Relaxed crystal structures

Na2MnBi2 (Ibam), relaxed in r2SCAN:
{"group": "Ibam", "cell": {"a": 6.928, "b": 13.596, "c": 6.578}, "sites": [["Na", "8j", 0.1951, 0.3569, 0], ["Mn", "4a", 0, 0, 0.25], ["Bi", "8j", 0.2213, 0.1142, 0]]}

K2MnBi2 (Ibam), relaxed in r2SCAN:
{"group": "Ibam", "cell": {"a": 7.597, "b": 14.697, "c": 6.971}, "sites": [["K", "8j", 0.1755, 0.3557, 0], ["Mn", "4a", 0, 0, 0.25], ["Bi", "8j", 0.1885, 0.1059, 0]]}

Ba2MnPb2 (Ibam), relaxed in r2SCAN:
{"group": "Ibam", "cell": {"a": 7.523, "b": 14.646, "c": 7.027}, "sites": [["Ba", "8j", 0.1902, 0.3564, 0], ["Mn", "4a", 0, 0, 0.25], ["Pb", "8j", 0.2029, 0.1072, 0]]}

MnTl2Bi2 (Ibam), relaxed in r2SCAN:
{"group": "Ibam", "cell": {"a": 6.944, "b": 13.981, "c": 6.113}, "sites": [["Tl", "8j", 0.148, 0.3938, 0], ["Mn", "4a", 0, 0, 0.25], ["Bi", "8j", 0.1805, 0.1467, 0]]}

Mn3Bi2 (Ibam), relaxed in r2SCAN:
{"group": "Ibam", "cell": {"a": 6.689, "b": 11.909, "c": 5.819}, "sites": [["Mn", "8j", 0.1938, 0.3921, 0], ["Mn", "4a", 0, 0, 0.25], ["Bi", "8j", 0.264, 0.1434, 0]]}

Mn3Sb2 (Ibam), relaxed in r2SCAN:
{"group": "Ibam", "cell": {"a": 6.537, "b": 11.532, "c": 5.682}, "sites": [["Mn", "8j", 0.1908, 0.3822, 0], ["Mn", "4a", 0, 0, 0.25], ["Sb", "8j", 0.2626, 0.1371, 0]]}

Mn3Pb2 (Ibam), relaxed in r2SCAN:
{"group": "Ibam", "cell": {"a": 6.724, "b": 11.619, "c": 5.504}, "sites": [["Mn", "8j", 0.1581, 0.4242, 0], ["Mn", "4a", 0, 0, 0.25], ["Pb", "8j", 0.2519, 0.1697, 0]]}

MnBi4 (Cmmm), relaxed in r2SCAN:
{"group": "Cmmm", "cell": {"a": 6.772, "b": 13.496, "c": 3.41}, "sites": [["Mn", "2a", 0, 0, 0], ["Bi", "8q", 0.2432, 0.3746, 0.5]]}

Mn2FeSb2 (Ibam), relaxed in r2SCAN:
{"group": "Ibam", "cell": {"a": 6.369, "b": 11.583, "c": 5.539}, "sites": [["Mn", "8j", 0.1918, 0.3836, 0], ["Fe", "4a", 0, 0, 0.25], ["Sb", "8j", 0.2529, 0.1375, 0]]}

Mn2Bi3 (Ibam), relaxed in r2SCAN:
{"group": "Ibam", "cell": {"a": 8.12, "b": 10.667, "c": 6.048}, "sites": [["Mn", "8j", 0.2214, 0.3979, 0], ["Bi", "4a", 0, 0, 0.25], ["Bi", "8j", 0.3792, 0.1583, 0]]}

Mn2SnBi2 (Ibam), relaxed in r2SCAN:
{"group": "Ibam", "cell": {"a": 8.188, "b": 10.493, "c": 5.78}, "sites": [["Mn", "8j", 0.2199, 0.4097, 0], ["Sn", "4a", 0, 0, 0.25], ["Bi", "8j", 0.3798, 0.1684, 0]]}

Li2MnBi2 (Ibam), relaxed in r2SCAN:
{"group": "Ibam", "cell": {"a": 6.472, "b": 12.186, "c": 6.272}, "sites": [["Li", "8j", 0.235, 0.3497, 0], ["Mn", "4a", 0, 0, 0.25], ["Bi", "8j", 0.2835, 0.1048, 0]]}
